Computed properties of Sb4SiSe8 (F-43m)

Sb4SiSe8 was derived from V4SiSe8 (F-43m; itself a constructed crystal) by replacing V by Sb.

The geometry is from r2SCAN (VASP, 500 eV cutoff) under symmetry constraints. Single-point runs followed with the hybrid HSE06 (VASP). Values from PBEsol (GPAW) and the machine-learned potential SevenNet-0 follow a separate relaxation.

Computing times, on virtual CPUs of a shared Intel Xeon server
Method | k-points | One run
r2SCAN (VASP) | 5×5×5 | not given
r2SCAN (GPAW) | 5×5×5 | 21 min on 8 CPUs
PBEsol (GPAW) | 5×5×5 | 4.2 min on 2 CPUs
MS2 (VASP) | 5×5×5 | not given
MS-B86bl (VASP) | 5×5×5 | not given
HSE06 (VASP) | 6×6×6 | not given
SevenNet-0 | n/a | under 1 s on 1 CPU
One run is the wall time to compute the 13-atom cell from scratch, at fixed geometry with those k-points, plus any analysis of its bands, orbitals and charges, which differs between methods. HSE06 (VASP) takes its exact exchange from every second k-point along each axis.

Spin-orbit coupling is left out of the properties listed below, though the crystal holds Sb.

data_Sb4SiSe8
_symmetry_space_group_name_H-M 'F-43m'
_symmetry_Int_Tables_number 216
_cell_length_a 11.519
_cell_length_b 11.519
_cell_length_c 11.519
_cell_angle_alpha 90
_cell_angle_beta 90
_cell_angle_gamma 90
loop_
_atom_site_label
_atom_site_fract_x
_atom_site_fract_y
_atom_site_fract_z
Si1 0 0 0
Sb1 0.1183 0.1183 0.3817
Se1 0.1145 0.1145 0.1145
Se2 0.1192 0.1192 0.6192

Si has 4 Se at 2.28 Å; Sb has 6 Se at 2.74 to 3.08 Å.

Property | r2SCAN | HSE06 | PBEsol | SevenNet-0
Band gap (eV) | 0.75 | 1.06 | 0.46 | n/a
Formation energy (eV/atom) | −0.309 | n/a | −0.260 | −0.284
Volume per atom (Å³) | 29.39 | n/a | 28.40 | 29.93
Harmonic-mean electron mass (m_e) | 0.235 | n/a | 0.203 | n/a
Harmonic-mean hole mass (m_e) | 0.56 | n/a | 0.52 | n/a

In r2SCAN the gap is indirect; the valence edge is mainly Se p.

At 0 K, SevenNet-0 finds almost no stiffness against one strain.